Relaxed structures from a DFT study of gaseous AsHMe; name: hydrido(methyl)arsenic

They can include metastable forms and fragments. An ion may have rearranged or come apart. Learned potentials proposed many of the starting structures.

The neutral form of AsHMe (1 As, 1 C and 4 H atoms, doublet), relaxed in ωB97X-D3(BJ):
6
pbc="F F F"
As 0.102 0.403 -1.438
H 1.606 0.326 -1.207
C -0.36 -0.109 0.399
H 0.045 0.615 1.109
H 0.051 -1.092 0.635
H -1.444 -0.141 0.502

The cation of AsHMe (1 As, 1 C and 4 H atoms, charge +1, singlet), relaxed in ωB97X-D3(BJ):
6
pbc="F F F"
As 0.497 0.238 -1.337
H 1.858 0.297 -0.656
C -0.478 -0.056 0.258
H -0.144 0.611 1.06
H -0.181 -1.073 0.579
H -1.552 -0.017 0.095

The anion of AsHMe (1 As, 1 C and 4 H atoms, charge -1, singlet), relaxed in ωB97X-D3(BJ):
6
pbc="F F F"
As 0.386 0.392 -1.433
H 1.838 0.246 -0.952
C -0.419 -0.091 0.347
H -0.163 0.624 1.135
H -0.135 -1.094 0.677
H -1.508 -0.077 0.226
